Relaxed surfaces of Ga2Ni6InCu3 (P-3m1)

Miller indices refer to the conventional cell with roughly a = 5.1 Å, c = 12.9 Å. A slab's termination, or an adsorbate's site, needn't be the most stable one. Unless it was free, the lattice is the bulk crystal's, which may come from another functional.

A (0001) slab with C added as an adsorbate (CCu18Ga12In6Ni36, net moment 8.1 μB), relaxed in r2SCAN with the first 36 atoms held:
73
Lattice="0 8.8991 0 -7.7069 4.4496 0 0 0 24.5919" pbc="T T F"
In -5.138 2.966 5.538
In 0 2.966 5.538
In -2.569 7.416 5.538
Cu -1.286 0.742 6.031
Cu -2.569 2.965 6.031
Cu -6.421 5.192 6.031
Cu -3.855 5.192 6.031
Cu -1.283 5.192 6.031
Cu -5.138 7.414 6.031
Cu 0 7.414 6.031
Cu -6.424 9.641 6.031
Cu -3.852 9.641 6.031
Ni -3.871 2.235 8.021
Ni -1.267 2.235 8.021
Ni -5.138 4.43 8.021
Ni 0 4.43 8.021
Ni -6.44 6.684 8.021
Ni -3.836 6.684 8.021
Ni -1.302 6.684 8.021
Ni -2.569 8.879 8.021
Ni -6.405 11.134 8.021
Ga 0 0 8.118
Ga -2.569 4.45 8.118
Ga -5.138 8.899 8.118
Ga -2.569 1.483 9.999
Ga -5.138 5.933 9.999
Ga 0 5.933 9.999
Ni 0 1.501 10.058
Ni -6.407 3.699 10.058
Ni -3.869 3.699 10.058
Ni -1.269 3.699 10.058
Ni -2.569 5.95 10.058
Ni -6.438 8.149 10.058
Ni -3.838 8.149 10.058
Ni -1.3 8.149 10.058
Ni -5.138 10.4 10.058
Ni -1.292 0.747 12.029
Ni -2.574 2.937 12.043
Ni -6.404 5.204 12.031
Ni -3.872 5.204 12.031
Ni -1.277 5.197 12.029
Ni -5.138 7.399 12.031
Ni -6.433 9.647 12.047
Ni -3.842 9.647 12.047
Ni -7.702 11.837 12.043
Ga -7.704 7.418 12.08
Ga -2.572 7.418 12.08
Ga -5.138 11.859 12.104
Ga -7.672 4.437 13.952
Ga -2.604 4.437 13.952
Ga -5.138 8.868 13.995
Ni -1.279 2.212 14.058
Ni -5.138 4.481 14.064
Ni -0.026 4.464 14.06
Ni -6.404 6.681 14.071
Ni -3.872 6.681 14.071
Ni -1.29 6.661 14.058
Ni -2.543 8.914 14.06
Ni -6.416 11.088 14.115
Ni -3.86 11.088 14.115
Cu -1.407 3.728 16.021
Cu -7.683 5.859 16.039
Cu -2.593 5.859 16.039
Cu -1.162 8.178 16.021
Cu -3.92 3.669 16.088
Cu -6.745 8.075 16.132
Cu -3.531 8.075 16.132
Cu -6.356 12.568 16.088
Cu -5.138 10.155 16.192
In -2.518 1.511 16.512
In -0.051 5.96 16.512
In -5.138 5.961 16.661
C -5.138 8.316 16.951

A (0001) slab with CH3 added as an adsorbate (CCu18Ga12H3In6Ni36, net moment 7.4 μB), relaxed in r2SCAN with the first 36 atoms held:
76
Lattice="0 8.8991 0 -7.7069 4.4496 0 0 0 24.5919" pbc="T T F"
In -5.138 2.966 5.538
In 0 2.966 5.538
In -2.569 7.416 5.538
Cu -1.286 0.742 6.031
Cu -2.569 2.965 6.031
Cu -6.421 5.192 6.031
Cu -3.855 5.192 6.031
Cu -1.283 5.192 6.031
Cu -5.138 7.414 6.031
Cu 0 7.414 6.031
Cu -6.424 9.641 6.031
Cu -3.852 9.641 6.031
Ni -3.871 2.235 8.021
Ni -1.267 2.235 8.021
Ni -5.138 4.43 8.021
Ni 0 4.43 8.021
Ni -6.44 6.684 8.021
Ni -3.836 6.684 8.021
Ni -1.302 6.684 8.021
Ni -2.569 8.879 8.021
Ni -6.405 11.134 8.021
Ga 0 0 8.118
Ga -2.569 4.45 8.118
Ga -5.138 8.899 8.118
Ga -2.569 1.483 9.999
Ga -5.138 5.933 9.999
Ga 0 5.933 9.999
Ni 0 1.501 10.058
Ni -6.407 3.699 10.058
Ni -3.869 3.699 10.058
Ni -1.269 3.699 10.058
Ni -2.569 5.95 10.058
Ni -6.438 8.149 10.058
Ni -3.838 8.149 10.058
Ni -1.3 8.149 10.058
Ni -5.138 10.4 10.058
Ni -1.297 0.749 12.034
Ni -2.56 2.945 12.04
Ni -6.409 5.199 12.034
Ni -3.877 5.194 12.04
Ni -1.27 5.21 12.04
Ni -5.147 7.394 12.04
Ni 0 7.401 12.034
Ni -3.83 9.643 12.04
Ni -6.437 9.66 12.04
Ga -5.141 2.968 12.084
Ga 0 2.963 12.084
Ga -2.566 7.418 12.084
Ga 0 0 13.973
Ga -2.569 4.45 13.963
Ga -5.138 8.899 13.963
Ni -3.848 2.221 14.053
Ni -1.284 2.201 14.085
Ni -5.159 4.462 14.085
Ni 0 4.456 14.053
Ni -6.423 6.65 14.085
Ni -3.859 6.671 14.053
Ni -1.264 6.687 14.085
Ni -2.548 8.911 14.085
Ni -6.443 11.136 14.085
Cu 0 1.455 16.137
Cu -6.447 3.722 16.137
Cu -3.872 3.733 16.053
Cu -1.297 3.68 16.053
Cu -2.538 5.936 16.053
Cu -6.41 8.129 16.053
Cu -3.835 8.183 16.053
Cu -1.26 8.171 16.137
Cu -5.169 10.386 16.053
In -2.632 1.52 16.43
In 0 5.86 16.43
In -5.075 5.969 16.43
C 0 0 17.862
H 0 1.012 18.29
H -6.831 3.944 18.29
H -0.876 8.393 18.29
